Relaxed surfaces of Zr3CoC3 (Pmmm)

Miller indices refer to the conventional cell with roughly a = 3.3 Å, b = 6.6 Å, c = 8.3 Å. A slab's termination, or an adsorbate's site, needn't be the most stable one. Unless it was free, the lattice is the bulk crystal's, which may come from another functional.

A (120) slab (60 C, 20 Co and 60 Zr atoms), relaxed in PBEsol:
140
Lattice="8.2756 0 0 0 18.5999 0 0 0 24.5524" pbc="T T F"
C 2.306 1.142 7.615
C 5.97 1.142 7.615
C 0 3.48 7.589
C 2.31 5.812 7.622
C 5.966 5.812 7.622
C 0 8.129 7.606
C 2.306 10.442 7.615
C 5.97 10.442 7.615
C 0 12.78 7.589
C 2.31 15.112 7.622
C 5.966 15.112 7.622
C 0 17.429 7.606
Zr 0 1.155 7.703
Zr 2.255 3.478 7.687
Zr 6.021 3.478 7.687
Zr 0 5.804 7.703
Zr 2.253 8.129 7.71
Zr 6.023 8.129 7.71
Zr 0 10.455 7.703
Zr 2.255 12.778 7.687
Zr 6.021 12.778 7.687
Zr 0 15.104 7.703
Zr 2.253 17.429 7.71
Zr 6.023 17.429 7.71
Co 4.138 1.21 7.897
Co 4.138 5.702 7.875
Co 4.138 10.51 7.897
Co 4.138 15.002 7.875
Co 4.138 3.454 9.766
Co 4.138 12.754 9.766
C 0 1.161 9.932
C 2.276 3.487 9.93
C 6 3.487 9.93
C 0 5.805 9.933
C 2.269 8.13 9.931
C 6.006 8.13 9.931
Co 4.138 8.199 9.919
C 0 10.461 9.932
C 2.276 12.787 9.93
C 6 12.787 9.93
C 0 15.105 9.933
C 2.269 17.43 9.931
C 6.006 17.43 9.931
Co 4.138 17.499 9.919
Zr 2.29 1.161 9.974
Zr 5.985 1.161 9.974
Zr 0 3.483 9.974
Zr 2.297 5.807 9.975
Zr 5.979 5.807 9.975
Zr 0 8.131 9.98
Zr 2.29 10.461 9.974
Zr 5.985 10.461 9.974
Zr 0 12.783 9.974
Zr 2.297 15.107 9.975
Zr 5.979 15.107 9.975
Zr 0 17.431 9.98
Co 4.138 1.065 12.207
Co 4.138 10.365 12.207
Zr 0 1.161 12.276
C 2.288 1.173 12.28
C 5.987 1.173 12.28
C 0 3.485 12.276
Zr 2.307 3.485 12.276
Zr 5.968 3.485 12.276
Zr 0 5.81 12.277
C 2.288 5.798 12.273
C 5.987 5.798 12.273
Co 4.138 5.905 12.346
C 0 8.135 12.276
Zr 2.298 8.135 12.276
Zr 5.978 8.135 12.276
Zr 0 10.461 12.276
C 2.288 10.473 12.28
C 5.987 10.473 12.28
C 0 12.785 12.276
Zr 2.307 12.785 12.276
Zr 5.968 12.785 12.276
Zr 0 15.11 12.277
C 2.288 15.098 12.273
C 5.987 15.098 12.273
Co 4.138 15.205 12.346
C 0 17.435 12.276
Zr 2.298 17.435 12.276
Zr 5.978 17.435 12.276
C 0 1.166 14.62
Zr 2.297 1.164 14.577
Zr 5.979 1.164 14.577
Zr 0 3.487 14.579
C 2.276 3.484 14.623
C 6 3.484 14.623
C 0 5.81 14.62
Zr 2.29 5.81 14.578
Zr 5.985 5.81 14.578
Zr 0 8.139 14.573
C 2.269 8.14 14.621
Co 4.138 8.071 14.634
C 6.006 8.14 14.621
C 0 10.465 14.62
Zr 2.297 10.464 14.577
Zr 5.979 10.464 14.577
Zr 0 12.787 14.579
C 2.276 12.784 14.623
C 6 12.784 14.623
C 0 15.11 14.62
Zr 2.29 15.11 14.578
Zr 5.985 15.11 14.578
Zr 0 17.439 14.573
C 2.269 17.44 14.621
Co 4.138 17.371 14.634
C 6.006 17.44 14.621
Co 4.138 3.517 14.786
Co 4.138 12.817 14.786
Co 4.138 1.269 16.678
Co 4.138 5.761 16.655
Co 4.138 10.569 16.678
Co 4.138 15.061 16.655
Zr 0 1.167 16.85
Zr 0 5.815 16.85
Zr 2.253 8.142 16.842
Zr 6.023 8.142 16.842
Zr 0 10.467 16.85
Zr 0 15.115 16.85
Zr 2.253 17.442 16.842
Zr 6.023 17.442 16.842
C 2.31 1.158 16.93
C 5.966 1.158 16.93
Zr 2.255 3.493 16.866
Zr 6.021 3.493 16.866
C 2.306 5.829 16.937
C 5.97 5.829 16.937
C 0 8.141 16.946
C 2.31 10.458 16.93
C 5.966 10.458 16.93
Zr 2.255 12.793 16.866
Zr 6.021 12.793 16.866
C 2.306 15.129 16.937
C 5.97 15.129 16.937
C 0 17.441 16.946
C 0 3.49 16.963
C 0 12.79 16.963

A (001) slab (24 C, 8 Co and 24 Zr atoms), relaxed in PBEsol with the first 20 atoms held:
56
Lattice="3.2911 0 0 0 13.1397 0 0 0 29.2711" pbc="T T F"
C 1.646 0 13.495
Zr 0 1.644 13.495
C 1.646 3.285 13.495
Zr 0 4.926 13.495
C 1.646 6.57 13.495
Zr 0 8.214 13.495
C 1.646 9.855 13.495
Zr 0 11.496 13.495
Zr 1.646 0 15.776
C 0 1.657 15.787
Zr 1.646 3.285 15.794
C 0 4.913 15.787
Zr 1.646 6.57 15.776
C 0 8.227 15.787
Zr 1.646 9.855 15.794
C 0 11.482 15.787
Co 0 1.464 17.633
Co 0 5.106 17.633
Co 0 8.034 17.633
Co 0 11.676 17.633
C 0 1.707 7.519
C 0 4.863 7.519
C 0 8.277 7.519
C 0 11.432 7.519
Zr 1.646 0 7.711
Zr 1.646 3.285 7.727
Zr 1.646 6.57 7.711
Zr 1.646 9.855 7.727
Co 0 1.34 9.369
Co 0 5.23 9.369
Co 0 7.91 9.369
Co 0 11.8 9.369
Zr 1.646 0 11.229
C 0 1.658 11.193
Zr 1.646 3.285 11.187
C 0 4.912 11.193
Zr 1.646 6.57 11.229
C 0 8.228 11.193
Zr 1.646 9.855 11.187
C 0 11.482 11.193
Zr 1.646 0 19.444
Zr 1.646 3.285 19.429
Zr 1.646 6.57 19.444
Zr 1.646 9.855 19.429
C 0 1.657 19.507
C 0 4.913 19.507
C 0 8.227 19.507
C 0 11.483 19.507
Zr 0 1.644 21.701
C 1.646 3.285 21.726
Zr 0 4.926 21.701
Zr 0 8.213 21.701
C 1.646 9.855 21.726
Zr 0 11.496 21.701
C 1.646 0 21.759
C 1.646 6.57 21.759
